Relaxed structures: Fm-3m Cu(111) on R-3m Bi2Te2S(0001)

3 cells of Cu(111) on 1 of Bi2Te2S(0001), with [11-2] along [1-210]; the film is strained by −2.6% and −2.6% in the plane and +1.7% along its normal. The learned potential PET-MAD placed the film on the substrate, for up to three pairs of terminations. DFT then relaxed up to 6 Å on each side of the interface, with the rest of the substrate held and the rest of the film rigid, and the same atoms of each slab alone.

The interface (Bi6Cu18S3Te6), relaxed in r2SCAN+rVV10:
33
Lattice="4.2592 0 0 -2.1296 3.6886 0 0 0 53.76" pbc="T T F"
Te 0.006 0.003 6.843
Bi 2.135 1.235 8.615
S 0.005 2.462 10.357
Bi 0 0 12.081
Te 2.13 1.23 13.858
Te 0 2.459 17.038
Bi 0 0 18.815
S 2.13 1.23 20.545
Bi 0 2.459 22.275
Te 0 0 24.052
Te 2.13 1.23 27.232
Bi 0 2.459 29.009
S 2.121 3.687 30.741
Bi 2.11 1.236 32.438
Te -0.022 2.467 34.316
Cu 0.707 1.236 36.65
Cu 2.842 0.016 36.656
Cu -1.428 2.476 36.655
Cu 0.004 0.023 38.713
Cu 2.133 1.252 38.709
Cu 0.004 2.482 38.748
Cu 1.425 0.034 40.803
Cu -0.705 1.257 40.803
Cu 1.431 2.488 40.802
Cu 2.855 0.046 42.888
Cu 0.726 1.276 42.888
Cu -1.404 2.505 42.888
Cu 0.013 0.04 44.948
Cu 2.143 1.269 44.948
Cu 0.013 2.499 44.948
Cu 1.434 0.04 47.013
Cu -0.696 1.269 47.013
Cu 1.434 2.499 47.013

The strained slab of Fm-3m Cu(111) alone (Cu18), relaxed in r2SCAN+rVV10:
18
Lattice="4.2592 0 0 -2.1296 3.6886 0 0 0 24" pbc="T T F"
Cu 0.69 1.213 6.78
Cu 2.82 2.442 6.78
Cu 0.69 3.672 6.78
Cu 2.119 1.229 8.861
Cu -0.011 2.459 8.861
Cu 2.119 3.688 8.861
Cu 1.414 0.009 10.944
Cu -0.716 1.239 10.943
Cu 1.414 2.468 10.944
Cu 2.843 0.026 13.033
Cu 0.714 1.255 13.033
Cu -1.416 2.485 13.033
Cu 0.002 0.019 15.093
Cu 2.131 1.249 15.093
Cu 0.002 2.478 15.093
Cu 1.422 0.019 17.158
Cu -0.708 1.249 17.158
Cu 1.422 2.478 17.158
